Relaxed point defects in Ac3AlO6 (Cmc21)

Each is one defect in a periodic cell, named by the atoms that it adds and removes. Nearby atoms may have rearranged, and its site needn't be the most stable one. Unless it was free, the lattice is the bulk crystal's, which may come from another functional.

One Al vacancy (Ac18Al5O36, charge -3), loosely relaxed in r2SCAN:
59
Lattice="-4.8417 6.0892 -5.8015 -4.8417 -6.0892 -5.8015 -9.6834 0 5.8015" pbc="T T T"
O -9.627 0.162 -9.829
Ac -11.473 -1.266 -8.701
Ac -7.858 -1.302 -8.714
O -12.978 -0.103 -7.153
O -6.395 -0.113 -7.188
O -16.045 -0.124 -7.132
O -8.371 -3.149 -6.919
O -6.229 2.94 -6.906
O -9.693 -0.672 -6.62
O -9.677 2.642 -6.57
Al -9.703 -2.359 -6.028
Ac -11.527 1.38 -5.766
Ac -7.813 1.361 -5.779
Ac -6.655 -4.753 -5.729
Ac -14.497 -1.298 -5.602
Ac -4.855 -1.349 -5.535
O -6.534 -2.778 -4.384
O -9.745 -2.57 -4.266
O -16.022 0.112 -4.254
O -4.862 3.348 -4.323
O -12.982 0.1 -4.237
O -6.374 0.164 -4.214
O -13.127 -2.95 -3.961
O -8.264 3.149 -3.85
O -11.093 3.146 -3.843
O -9.699 0.681 -3.684
Al -14.52 -3.726 -3.145
Al -9.676 2.369 -3.085
Ac -7.77 -1.37 -2.957
Ac -11.525 -1.314 -2.863
Ac -12.694 4.802 -2.845
Ac -9.692 -4.776 -2.663
Ac -14.521 1.286 -2.683
Ac -4.85 1.309 -2.662
O -14.518 -3.529 -1.394
O -12.978 -0.114 -1.361
O -6.41 -0.139 -1.332
O -3.299 -0.137 -1.335
O -9.69 2.57 -1.316
O -11.012 -3.151 -1.126
O -8.276 -3.091 -1.066
O -13.123 2.931 -1.067
O -6.28 2.976 -1.023
O -14.499 5.324 -1.013
O -9.751 -0.655 -0.788
Al -14.527 3.708 -0.26
Al -9.684 -2.351 -0.232
Ac -11.566 1.318 0.035
Ac -7.843 1.303 0.006
Ac -12.722 -4.754 0.129
Ac -4.835 -1.288 0.254
O -12.832 -2.759 1.419
O -9.609 -2.593 1.525
O -13 0.2 1.578
O -6.417 0.178 1.584
O -3.276 0.165 1.592
O -11.061 3.142 1.82
O -9.677 0.699 2.011
Ac -11.594 -1.352 2.874

One Al vacancy (Ac18Al5O36, charge -2, atomic moments summing to 0.8 μB), loosely relaxed in r2SCAN:
59
Lattice="-4.8417 6.0892 -5.8015 -4.8417 -6.0892 -5.8015 -9.6834 0 5.8015" pbc="T T T"
O -9.655 0.207 -9.994
Ac -7.775 -1.375 -8.696
O -16.02 -0.107 -7.153
O -12.99 -0.111 -7.161
O -6.388 -0.125 -7.189
O -8.382 -3.145 -6.942
O -6.206 2.977 -6.863
O -9.693 -0.677 -6.727
O -9.688 2.616 -6.592
Al -9.719 -2.344 -6.065
Ac -6.707 -4.713 -5.793
Ac -11.559 1.392 -5.766
Ac -7.822 1.353 -5.793
Ac -14.506 -1.304 -5.602
Ac -4.842 -1.35 -5.529
O -6.517 -2.795 -4.375
O -9.746 -2.544 -4.304
O -16.041 0.114 -4.255
O -13.005 0.097 -4.242
O -6.378 0.161 -4.232
O -4.856 3.397 -4.24
O -13.12 -2.978 -3.963
O -8.289 3.12 -3.861
O -11.116 3.142 -3.835
O -9.723 0.666 -3.704
Al -14.501 -3.745 -3.126
Al -9.701 2.347 -3.09
Ac -7.772 -1.376 -2.972
Ac -11.53 -1.3 -2.879
Ac -6.732 4.738 -2.88
Ac -12.674 4.796 -2.831
Ac -9.677 -4.77 -2.699
Ac -14.522 1.296 -2.683
Ac -4.864 1.285 -2.668
O -14.505 -3.507 -1.379
O -3.316 -0.152 -1.355
O -12.979 -0.095 -1.365
O -6.417 -0.143 -1.34
O -9.692 2.564 -1.322
O -10.987 -3.126 -1.143
O -8.268 -3.076 -1.079
O -13.124 2.975 -1.021
O -6.299 2.972 -1.035
O -9.751 -0.631 -0.764
O -14.485 5.422 -0.705
Al -9.664 -2.331 -0.233
Al -14.519 3.704 -0.177
Ac -12.626 -4.674 0.048
Ac -11.556 1.304 0.029
Ac -7.846 1.284 0.008
Ac -4.847 -1.304 0.232
O -12.811 -2.767 1.458
O -9.592 -2.594 1.524
O -6.418 0.148 1.583
O -3.267 0.147 1.574
O -12.991 0.191 1.576
O -11.046 3.115 1.84
O -9.68 0.653 2.102
Ac -11.585 -1.348 2.872

One interstitial O atom (Ac18Al6O37, charge -2), loosely relaxed in r2SCAN:
61
Lattice="-4.8417 6.0892 -5.8015 -4.8417 -6.0892 -5.8015 -9.6834 0 5.8015" pbc="T T T"
O -9.637 0.653 -9.564
Ac -7.851 -1.312 -8.701
O -16.071 -0.098 -7.195
O -12.981 -0.12 -7.187
O -6.369 -0.118 -7.216
O -9.629 2.518 -7.183
O -8.262 -3.122 -6.872
O -6.256 2.971 -6.88
O -9.566 -0.659 -6.661
Al -9.616 -2.322 -6.017
Ac -6.7 -4.74 -5.797
Ac -7.79 1.299 -5.765
Ac -11.548 1.369 -5.773
Ac -14.54 -1.309 -5.634
Ac -4.793 -1.344 -5.645
O -6.262 0.017 -4.382
O -9.642 -2.574 -4.262
O -16.097 0.123 -4.297
O -13.053 0.147 -4.295
O -4.874 3.502 -4.289
O -8.305 3.216 -4.126
O -13.166 -2.952 -4.013
O -6.185 -2.979 -3.979
O -3.404 -2.978 -3.978
O -10.977 3.106 -3.973
O -10.021 0.6 -3.903
Al -14.543 -3.739 -3.185
Al -4.803 -3.749 -3.146
Al -9.465 2.175 -3.077
Ac -11.561 -1.284 -2.959
Ac -7.835 -1.179 -2.883
Ac -12.517 4.663 -2.944
Ac -6.746 4.712 -2.888
Ac -9.67 -4.757 -2.727
Ac -14.558 1.319 -2.733
Ac -4.939 1.265 -2.704
O -7.96 1.268 -2.513
O -14.525 -3.528 -1.419
O -13.002 -0.092 -1.413
O -3.257 -0.079 -1.391
O -9.876 2.71 -1.357
O -6.22 -0.316 -1.336
O -11.114 -3.13 -1.071
O -8.333 -3.083 -1.082
O -13.175 2.972 -1.084
O -6.181 3.032 -1.003
O -9.801 -0.66 -0.843
O -14.55 5.433 -0.83
Al -9.728 -2.34 -0.255
Al -14.552 3.746 -0.25
Ac -7.799 1.318 -0.132
Ac -12.691 -4.792 -0.034
Ac -11.549 1.338 -0.018
Ac -4.766 -1.343 0.214
O -9.662 -2.565 1.511
O -12.994 0.115 1.518
O -6.345 0.12 1.519
O -3.253 0.157 1.55
O -11.095 3.151 1.818
O -9.779 0.67 2.032
Ac -11.503 -1.26 2.886

One interstitial O atom (Ac18Al6O37, charge -1, atomic moments summing to 0.9 μB), loosely relaxed in r2SCAN:
61
Lattice="-4.8417 6.0892 -5.8015 -4.8417 -6.0892 -5.8015 -9.6834 0 5.8015" pbc="T T T"
O -9.677 0.622 -9.523
Ac -7.83 -1.33 -8.702
O -16.067 -0.096 -7.201
O -12.974 -0.116 -7.183
O -6.361 -0.124 -7.212
O -9.648 2.533 -7.16
O -8.256 -3.135 -6.874
O -6.26 2.953 -6.865
O -9.535 -0.647 -6.626
Al -9.594 -2.322 -6.007
Ac -6.706 -4.782 -5.803
Ac -7.782 1.268 -5.758
Ac -11.555 1.365 -5.759
Ac -4.784 -1.365 -5.662
Ac -14.548 -1.31 -5.629
O -6.261 -0.048 -4.377
O -16.089 0.116 -4.295
O -13.05 0.129 -4.296
O -4.875 3.492 -4.286
O -9.604 -2.574 -4.249
O -8.357 3.211 -4.079
O -13.154 -2.974 -4.017
O -3.439 -3.006 -3.967
O -6.228 -3.018 -3.948
O -11.025 3.129 -3.942
O -9.987 0.617 -3.831
Al -14.533 -3.76 -3.182
Al -4.831 -3.776 -3.124
Al -9.589 2.232 -3.088
Ac -11.554 -1.298 -2.953
Ac -7.809 -1.274 -2.919
Ac -12.611 4.74 -2.941
Ac -6.7 4.74 -2.865
O -7.755 1.564 -2.756
Ac -9.669 -4.769 -2.73
Ac -14.544 1.319 -2.725
Ac -4.917 1.292 -2.745
O -14.52 -3.552 -1.416
O -6.31 -0.21 -1.357
O -12.99 -0.103 -1.411
O -3.308 -0.107 -1.388
O -9.823 2.639 -1.339
O -11.097 -3.111 -1.073
O -8.308 -3.089 -1.091
O -13.168 2.979 -1.084
O -6.18 3.06 -0.965
O -9.711 -0.647 -0.89
O -14.565 5.426 -0.837
Al -9.701 -2.323 -0.268
Al -14.554 3.74 -0.248
Ac -7.802 1.373 -0.118
Ac -12.672 -4.782 -0.025
Ac -11.559 1.33 -0.012
Ac -4.826 -1.323 0.192
O -9.675 -2.557 1.497
O -12.99 0.096 1.517
O -6.378 0.147 1.497
O -3.28 0.102 1.539
O -11.085 3.129 1.817
O -9.738 0.65 2.026
Ac -11.541 -1.303 2.9

One interstitial Ac atom (Ac19Al6O36, charge +3), loosely relaxed in r2SCAN:
61
Lattice="-4.8417 6.0892 -5.8015 -4.8417 -6.0892 -5.8015 -9.6834 0 5.8015" pbc="T T T"
O -9.636 0.748 -9.509
Ac -7.769 -1.386 -8.773
Ac -11.387 -0.795 -8.686
O -6.368 -0.227 -7.267
O -16.006 -0.098 -7.183
O -12.99 0.088 -7.208
O -9.74 2.666 -7.193
O -6.246 2.868 -6.861
O -8.361 -3.162 -6.841
O -9.573 -0.648 -6.755
Al -9.729 -2.307 -6.056
Ac -7.928 1.18 -6.129
Ac -6.592 -4.729 -5.838
Ac -14.386 -1.305 -5.782
Ac -11.663 1.53 -5.758
Ac -4.791 -1.325 -5.663
O -6.265 0.261 -4.369
O -9.71 -2.434 -4.279
O -15.969 -0.055 -4.311
O -12.916 0.058 -4.334
O -5.114 3.441 -4.162
O -13.459 -2.989 -4.023
O -3.369 -3.003 -3.955
O -6.159 -2.9 -4.029
O -9.257 0.973 -3.807
O -11.376 2.998 -3.828
O -8.602 3.615 -3.839
Al -4.804 -3.644 -3.148
Al -9.867 2.533 -3.15
Al -14.646 -3.901 -3.049
Ac -11.721 -1.53 -2.957
Ac -7.771 -1.401 -2.962
Ac -4.037 1.323 -2.932
Ac -7.054 2.038 -2.942
Ac -9.727 -4.733 -2.764
Ac -14.466 1.244 -2.774
Ac -12.694 4.75 -2.719
O -12.961 -0.138 -1.454
O -6.424 0.111 -1.47
O -3.102 -0.184 -1.419
O -9.603 2.539 -1.407
O -14.417 -3.528 -1.335
O -8.295 -3.031 -1.163
O -11.073 -3.116 -1.082
O -13.167 2.889 -0.889
O -6.435 3.218 -0.942
O -9.679 -0.624 -0.819
O -14.494 5.356 -0.68
Al -9.684 -2.324 -0.274
Ac -11.467 1.232 -0.169
Al -14.606 3.657 -0.144
Ac -12.568 -4.778 0.052
Ac -4.788 -1.153 0.091
Ac -7.951 1.138 0.243
O -12.726 -0.126 1.382
O -9.608 -2.681 1.461
O -3.281 0.342 1.465
O -6.372 0.023 1.553
O -9.532 0.513 2.198
O -11.477 2.554 2.196
Ac -11.392 -1.518 2.871

One interstitial Ac atom (Ac19Al6O36, charge +2, atomic moments summing to 0.4 μB), loosely relaxed in r2SCAN:
61
Lattice="-4.8417 6.0892 -5.8015 -4.8417 -6.0892 -5.8015 -9.6834 0 5.8015" pbc="T T T"
O -9.514 0.782 -9.514
Ac -7.634 -1.465 -8.896
Ac -11.223 -0.751 -8.686
O -6.281 -0.27 -7.341
O -16.001 -0.114 -7.159
O -12.906 0.031 -7.193
O -9.753 2.672 -7.242
O -6.136 2.849 -7.027
O -8.271 -3.131 -6.947
O -9.628 -0.646 -6.71
Ac -7.867 1.168 -6.347
Al -9.663 -2.341 -6.112
Ac -6.555 -4.726 -5.914
Ac -14.387 -1.38 -5.741
Ac -4.811 -1.276 -5.68
Ac -11.611 1.437 -5.706
O -12.902 -0.069 -4.362
O -6.517 0.323 -4.386
O -8.016 -5.775 -4.331
O -9.62 -2.509 -4.345
O -15.896 0.044 -4.338
O -5.084 3.458 -4.157
O -6.154 -2.901 -4.074
O -13.031 -3.091 -3.995
O -3.386 -2.901 -4
O -9.58 1.056 -3.857
O -11.937 2.551 -3.412
O -9.312 3.803 -3.438
Al -4.788 -3.604 -3.191
Al -14.402 -3.806 -3.113
Ac -7.517 2.243 -3.124
Ac -11.528 -1.441 -2.936
Ac -7.718 -1.436 -2.934
Al -10.297 2.43 -2.925
Ac -9.683 -4.834 -2.766
Ac -14.304 1.298 -2.81
Ac -4.53 1.258 -2.705
Ac -12.741 4.79 -2.674
O -6.294 -0.011 -1.494
O -14.355 -3.494 -1.372
O -12.905 -0.173 -1.402
O -3.144 -0.125 -1.387
O -9.683 2.354 -1.265
O -10.984 -3.141 -1.131
O -8.222 -3.084 -1.104
O -6.266 3.063 -1.148
O -9.586 -0.666 -0.889
O -13.105 2.972 -0.751
O -14.569 5.364 -0.724
Al -9.627 -2.34 -0.282
Al -14.627 3.66 -0.145
Ac -11.525 1.248 0.021
Ac -12.476 -4.69 0.07
Ac -4.68 -1.252 0.152
Ac -7.836 1.096 0.152
O -9.712 -2.601 1.458
O -6.371 -0.073 1.547
O -12.944 0.036 1.526
O -10.975 2.986 1.862
O -9.575 0.572 2.159
Ac -11.441 -1.405 2.871

O in place of one Al atom (Ac18Al5O37, charge +1, atomic moments summing to 1.8 μB), loosely relaxed in r2SCAN:
60
Lattice="-4.8417 6.0892 -5.8015 -4.8417 -6.0892 -5.8015 -9.6834 0 5.8015" pbc="T T T"
O -9.875 0.808 -9.715
Ac -7.749 -1.403 -8.672
O -16.024 -0.096 -7.196
O -12.996 -0.101 -7.171
O -6.368 -0.13 -7.174
O -8.295 -3.155 -6.879
O -6.246 2.963 -6.858
O -9.634 -0.655 -6.707
O -9.712 2.744 -6.641
Ac -6.724 -4.893 -6.013
Al -9.656 -2.328 -6.041
Ac -7.805 1.3 -5.771
Ac -11.586 1.344 -5.739
Ac -14.545 -1.298 -5.618
Ac -4.792 -1.328 -5.624
O -9.624 -2.535 -4.277
O -16.104 0.111 -4.267
O -13.018 0.115 -4.259
O -6.4 0.009 -4.244
O -4.87 3.591 -4.242
O -6.234 -3.279 -3.929
O -13.119 -2.969 -3.949
O -11.098 3.109 -3.87
O -8.276 3.081 -3.887
O -9.684 0.634 -3.673
O -5.13 -3.969 -3.385
Al -14.509 -3.747 -3.14
Al -9.69 2.331 -3.09
Ac -11.562 -1.328 -2.894
Ac -12.671 4.76 -2.858
Ac -7.907 -1.243 -2.799
Ac -6.769 4.695 -2.841
Ac -9.642 -4.751 -2.708
Ac -14.551 1.318 -2.705
Ac -4.895 1.286 -2.714
O -14.545 -3.505 -1.384
O -3.383 -0.197 -1.426
O -13.002 -0.119 -1.369
O -6.407 -0.088 -1.337
O -9.67 2.574 -1.326
O -11.007 -3.128 -1.13
O -8.26 -3.112 -1.064
O -13.154 2.996 -1.026
O -6.233 2.988 -1.019
O -9.649 -0.67 -0.838
O -14.571 5.449 -0.799
Al -9.659 -2.354 -0.231
Al -14.559 3.76 -0.214
Ac -12.613 -4.715 -0.042
Ac -11.563 1.337 -0.002
Ac -7.831 1.346 0.044
Ac -4.872 -1.295 0.269
O -12.863 -2.798 1.433
O -9.636 -2.591 1.524
O -6.354 0.111 1.548
O -3.279 0.096 1.487
O -13.013 0.181 1.531
O -11.056 3.107 1.83
O -9.672 0.658 2.073
Ac -11.574 -1.364 2.83

O in place of one Al atom (Ac18Al5O37, charge -1), loosely relaxed in r2SCAN:
60
Lattice="-4.8417 6.0892 -5.8015 -4.8417 -6.0892 -5.8015 -9.6834 0 5.8015" pbc="T T T"
O -9.915 0.683 -9.798
Ac -7.77 -1.348 -8.672
O -16.023 -0.089 -7.172
O -13.01 -0.114 -7.172
O -6.35 -0.134 -7.187
O -8.29 -3.146 -6.894
O -6.207 2.972 -6.886
O -9.626 -0.679 -6.712
O -9.638 2.606 -6.492
Al -9.661 -2.341 -6.055
Ac -6.7 -4.888 -5.98
Ac -7.791 1.348 -5.771
Ac -11.534 1.376 -5.791
Ac -14.535 -1.277 -5.611
Ac -4.796 -1.348 -5.588
O -9.657 -2.534 -4.293
O -16.085 0.141 -4.254
O -4.849 3.565 -4.266
O -6.383 -0.007 -4.225
O -13.008 0.106 -4.25
O -6.273 -3.275 -4.007
O -13.125 -2.96 -3.961
O -11.091 3.126 -3.83
O -8.234 3.092 -3.822
O -9.667 0.641 -3.643
O -5.559 -4.263 -3.164
Al -14.519 -3.728 -3.149
Al -9.673 2.345 -3.073
Ac -11.543 -1.305 -2.907
Ac -12.668 4.795 -2.853
Ac -6.723 4.787 -2.874
Ac -7.866 -1.295 -2.843
Ac -9.649 -4.772 -2.738
Ac -14.515 1.308 -2.692
Ac -4.904 1.296 -2.714
O -14.522 -3.495 -1.398
O -3.387 -0.179 -1.442
O -12.971 -0.12 -1.359
O -6.431 -0.093 -1.351
O -9.684 2.582 -1.304
O -10.98 -3.133 -1.163
O -8.247 -3.091 -1.075
O -13.125 2.99 -1.034
O -6.229 2.98 -1.036
O -9.66 -0.666 -0.836
O -14.534 5.44 -0.829
Al -9.654 -2.352 -0.243
Al -14.529 3.761 -0.232
Ac -12.625 -4.666 0.008
Ac -11.554 1.342 0.011
Ac -7.826 1.348 0.027
Ac -4.873 -1.311 0.235
O -12.812 -2.725 1.357
O -9.61 -2.591 1.512
O -3.27 0.116 1.495
O -13.023 0.215 1.532
O -6.422 0.165 1.576
O -11.065 3.146 1.841
O -9.719 0.683 2.049
Ac -11.593 -1.371 2.813

O in place of one Al atom (Ac18Al5O37, charge -3), loosely relaxed in r2SCAN:
60
Lattice="-4.8417 6.0892 -5.8015 -4.8417 -6.0892 -5.8015 -9.6834 0 5.8015" pbc="T T T"
O -9.661 0.247 -10.181
Ac -7.805 -1.307 -8.708
O -9.653 0.385 -8.698
O -6.367 -0.11 -7.191
O -16.029 -0.093 -7.142
O -12.987 -0.099 -7.15
O -8.411 -3.089 -6.928
O -6.228 2.965 -6.903
O -9.684 2.707 -6.551
O -9.712 -0.613 -6.32
Al -9.725 -2.337 -5.968
Ac -6.722 -4.664 -5.787
Ac -11.506 1.381 -5.792
Ac -7.855 1.361 -5.823
Ac -14.498 -1.265 -5.597
Ac -4.843 -1.308 -5.531
O -6.544 -2.724 -4.406
O -16.029 0.16 -4.259
O -4.858 3.451 -4.306
O -9.74 -2.644 -4.22
O -12.984 0.13 -4.24
O -6.381 0.211 -4.231
O -13.111 -2.931 -3.956
O -8.285 3.14 -3.862
O -11.106 3.152 -3.832
O -9.713 0.682 -3.594
Al -14.505 -3.703 -3.148
Al -9.69 2.384 -3.07
Ac -7.788 -1.325 -2.97
Ac -11.502 -1.266 -2.883
Ac -6.694 4.793 -2.877
Ac -12.683 4.818 -2.835
Ac -9.668 -4.758 -2.681
Ac -14.51 1.317 -2.682
Ac -4.879 1.348 -2.68
O -14.522 -3.487 -1.398
O -12.961 -0.09 -1.366
O -3.333 -0.087 -1.36
O -6.419 -0.098 -1.348
O -9.684 2.624 -1.302
O -10.98 -3.106 -1.141
O -8.256 -3.054 -1.076
O -13.125 2.959 -1.046
O -6.297 3.019 -0.994
O -14.506 5.357 -1.027
O -9.738 -0.616 -0.763
Al -14.533 3.75 -0.258
Al -9.653 -2.313 -0.232
Ac -12.628 -4.64 0.042
Ac -11.553 1.337 0.027
Ac -7.845 1.321 0.016
Ac -4.845 -1.25 0.253
O -12.802 -2.706 1.408
O -9.601 -2.571 1.524
O -6.425 0.194 1.584
O -3.262 0.179 1.579
O -13.003 0.255 1.578
O -11.037 3.16 1.808
O -9.679 0.718 2.024
Ac -11.58 -1.301 2.882

O in place of one Al atom (Ac18Al5O37, charge -5), loosely relaxed in r2SCAN:
60
Lattice="-4.8417 6.0892 -5.8015 -4.8417 -6.0892 -5.8015 -9.6834 0 5.8015" pbc="T T T"
O -9.881 0.182 -9.828
Ac -7.88 -1.197 -8.654
O -13.066 -0.109 -7.114
O -16.044 -0.005 -7.144
O -6.407 0.042 -7.113
O -6.206 3.207 -7.04
O -8.458 -3.09 -6.888
O -9.946 -0.703 -6.627
O -9.57 2.622 -6.467
Al -9.819 -2.355 -5.995
Ac -11.432 1.294 -5.767
Ac -6.655 -4.771 -5.703
Ac -7.467 1.765 -5.632
Ac -4.839 -1.288 -5.521
Ac -14.608 -1.213 -5.503
O -5.407 3.174 -4.46
O -6.511 -2.759 -4.388
O -9.783 -2.498 -4.233
O -12.988 0.133 -4.216
O -16.005 0.276 -4.18
O -6.396 0.163 -4.146
O -13.088 -2.895 -3.923
O -11.175 3.205 -3.862
O -8.402 3.188 -3.681
O -15.831 -2.872 -3.625
O -9.864 0.709 -3.576
Al -14.407 -3.685 -3.029
Ac -7.807 -1.363 -2.971
Al -9.84 2.401 -3.015
Ac -6.719 4.814 -2.855
Ac -9.708 -4.729 -2.657
Ac -11.538 -1.185 -2.729
Ac -14.52 1.404 -2.7
Ac -4.928 1.334 -2.561
O -13.314 3.004 -1.388
O -14.376 -3.474 -1.281
O -6.458 -0.152 -1.309
O -3.354 -0.123 -1.32
O -12.953 0.065 -1.261
O -9.896 2.612 -1.237
O -8.21 -3.158 -1.078
O -10.971 -3.101 -1.096
O -6.363 2.906 -0.966
O -9.517 -0.704 -0.879
Al -9.588 -2.356 -0.25
Al -14.401 3.987 -0.199
Ac -8 1.277 0.005
Ac -12.74 -4.786 0.167
Ac -11.909 1.88 0.202
Ac -4.908 -1.269 0.272
O -12.765 4.314 0.609
O -12.843 -2.689 1.416
O -9.583 -2.492 1.5
O -6.445 0.248 1.557
O -3.342 0.172 1.591
O -13.073 0.354 1.622
O -9.617 0.768 2.051
Ac -11.563 -1.211 2.811
Ac -7.886 -1.179 2.952
O -9.754 -0.52 4.729

O in place of one Al atom (Ac18Al5O37, charge +2, atomic moments summing to 0.8 μB), loosely relaxed in r2SCAN:
60
Lattice="-4.8417 6.0892 -5.8015 -4.8417 -6.0892 -5.8015 -9.6834 0 5.8015" pbc="T T T"
O -9.791 0.873 -9.647
Ac -7.753 -1.412 -8.673
O -16.032 -0.131 -7.218
O -13.011 -0.113 -7.161
O -6.361 -0.131 -7.181
O -8.295 -3.148 -6.877
O -6.27 2.999 -6.868
O -9.643 -0.665 -6.713
O -9.793 2.68 -6.647
Al -9.662 -2.333 -6.036
Ac -6.756 -4.825 -5.945
Ac -11.58 1.327 -5.763
Ac -7.813 1.291 -5.781
Ac -4.787 -1.288 -5.677
Ac -14.552 -1.32 -5.622
O -9.614 -2.549 -4.27
O -6.387 -0.013 -4.264
O -16.126 0.101 -4.307
O -13.013 0.141 -4.278
O -4.87 3.597 -4.242
O -6.107 -3.23 -3.863
O -13.129 -2.962 -3.937
O -11.09 3.082 -3.891
O -8.28 3.07 -3.903
O -9.675 0.616 -3.673
O -4.998 -3.904 -3.382
Al -14.521 -3.745 -3.132
Al -9.684 2.312 -3.097
Ac -11.558 -1.325 -2.901
Ac -12.625 4.697 -2.909
Ac -7.922 -1.223 -2.79
Ac -6.783 4.666 -2.832
Ac -9.644 -4.76 -2.713
Ac -14.607 1.342 -2.727
Ac -4.89 1.284 -2.734
O -14.565 -3.496 -1.372
O -13.018 -0.092 -1.406
O -3.348 -0.136 -1.416
O -6.399 -0.078 -1.346
O -9.663 2.571 -1.335
O -11.09 -3.124 -1.076
O -8.316 -3.124 -1.065
O -13.174 3.007 -1.043
O -6.233 2.972 -1.014
O -9.68 -0.673 -0.833
O -14.592 5.474 -0.777
Al -9.704 -2.356 -0.226
Al -14.571 3.768 -0.213
Ac -12.651 -4.82 -0.134
Ac -11.573 1.352 -0.031
Ac -7.82 1.348 0.055
Ac -4.839 -1.305 0.239
O -12.847 -2.896 1.527
O -9.688 -2.576 1.532
O -12.985 0.133 1.513
O -6.338 0.087 1.534
O -3.256 0.125 1.521
O -11.067 3.092 1.824
O -9.668 0.646 2.115
Ac -11.475 -1.238 2.895

O in place of one Al atom (Ac18Al5O37, charge -2, atomic moments summing to 0.9 μB), loosely relaxed in r2SCAN:
60
Lattice="-4.8417 6.0892 -5.8015 -4.8417 -6.0892 -5.8015 -9.6834 0 5.8015" pbc="T T T"
O -9.647 0.392 -9.957
Ac -7.741 -1.359 -8.678
O -9.663 0.617 -8.582
O -16.015 -0.081 -7.157
O -12.996 -0.109 -7.15
O -6.372 -0.111 -7.188
O -8.401 -3.114 -6.94
O -6.22 2.991 -6.871
O -9.69 2.676 -6.604
O -9.717 -0.652 -6.441
Al -9.727 -2.364 -5.997
Ac -6.744 -4.671 -5.837
Ac -11.535 1.392 -5.779
Ac -7.845 1.364 -5.819
Ac -14.513 -1.278 -5.594
Ac -4.835 -1.313 -5.532
O -6.53 -2.76 -4.426
O -16.063 0.141 -4.255
O -4.858 3.575 -4.263
O -9.738 -2.624 -4.248
O -13.011 0.131 -4.246
O -6.382 0.205 -4.243
O -13.115 -2.946 -3.966
O -8.293 3.122 -3.864
O -11.113 3.151 -3.845
O -9.729 0.671 -3.647
Al -14.494 -3.721 -3.141
Al -9.708 2.364 -3.082
Ac -7.769 -1.352 -2.985
Ac -11.515 -1.265 -2.897
Ac -6.77 4.725 -2.843
Ac -12.68 4.819 -2.833
Ac -9.656 -4.758 -2.708
Ac -14.521 1.327 -2.682
Ac -4.883 1.328 -2.692
O -14.513 -3.486 -1.392
O -12.967 -0.078 -1.375
O -6.409 -0.113 -1.36
O -3.344 -0.096 -1.377
O -9.686 2.609 -1.317
O -10.973 -3.106 -1.156
O -8.256 -3.062 -1.089
O -13.13 2.987 -1.023
O -6.297 2.986 -1.014
O -14.496 5.43 -0.894
O -9.733 -0.615 -0.774
Al -9.647 -2.312 -0.241
Al -14.531 3.78 -0.23
Ac -12.58 -4.621 -0.003
Ac -11.555 1.332 0.014
Ac -7.854 1.292 0.01
Ac -4.844 -1.278 0.231
O -12.796 -2.726 1.41
O -9.596 -2.572 1.517
O -3.232 0.146 1.565
O -12.995 0.245 1.572
O -6.409 0.169 1.571
O -11.043 3.143 1.839
O -9.674 0.693 2.049
Ac -11.579 -1.313 2.873

O in place of one Al atom (Ac18Al5O37, charge -4, atomic moments summing to 0.9 μB), loosely relaxed in r2SCAN:
60
Lattice="-4.8417 6.0892 -5.8015 -4.8417 -6.0892 -5.8015 -9.6834 0 5.8015" pbc="T T T"
O -9.677 0.112 -9.825
Ac -11.541 -1.27 -8.659
Ac -7.839 -1.201 -8.592
O -13.033 -0.092 -7.112
O -16.028 -0.012 -7.143
O -6.397 0.033 -7.112
O -6.205 3.14 -7.07
O -8.434 -3.101 -6.882
O -9.868 -0.69 -6.645
O -9.577 2.644 -6.486
Al -9.794 -2.342 -5.996
Ac -11.425 1.323 -5.757
Ac -6.675 -4.758 -5.743
Ac -7.518 1.738 -5.616
Ac -4.857 -1.299 -5.511
Ac -14.561 -1.216 -5.525
O -5.463 3.194 -4.47
O -6.516 -2.781 -4.375
O -9.781 -2.497 -4.235
O -12.979 0.141 -4.212
O -15.988 0.245 -4.163
O -6.403 0.153 -4.149
O -13.11 -2.888 -3.933
O -11.195 3.211 -3.83
O -15.868 -2.876 -3.691
O -8.41 3.221 -3.687
O -9.834 0.725 -3.586
Al -14.441 -3.672 -3.052
Ac -7.802 -1.369 -2.958
Al -9.834 2.414 -3.01
Ac -11.53 -1.202 -2.748
Ac -14.499 1.415 -2.696
Ac -9.694 -4.716 -2.65
Ac -4.945 1.343 -2.58
O -14.412 -3.474 -1.302
O -6.457 -0.134 -1.303
O -3.378 -0.107 -1.323
O -12.948 0.055 -1.266
O -13.267 3.017 -1.255
O -9.871 2.616 -1.232
O -10.975 -3.104 -1.084
O -8.22 -3.127 -1.053
O -6.347 2.943 -0.981
O -9.584 -0.672 -0.832
Al -9.607 -2.339 -0.225
Al -14.534 3.964 -0.218
Ac -7.973 1.299 0.003
Ac -12.729 -4.766 0.171
Ac -11.803 1.707 0.189
Ac -4.903 -1.261 0.288
O -12.854 4.364 0.475
O -12.852 -2.697 1.406
O -9.588 -2.495 1.532
O -3.307 0.185 1.595
O -13.084 0.337 1.617
O -6.451 0.252 1.577
O -9.658 0.778 2.028
Ac -11.592 -1.236 2.822
Ac -7.889 -1.154 2.968
O -9.861 -0.538 4.723
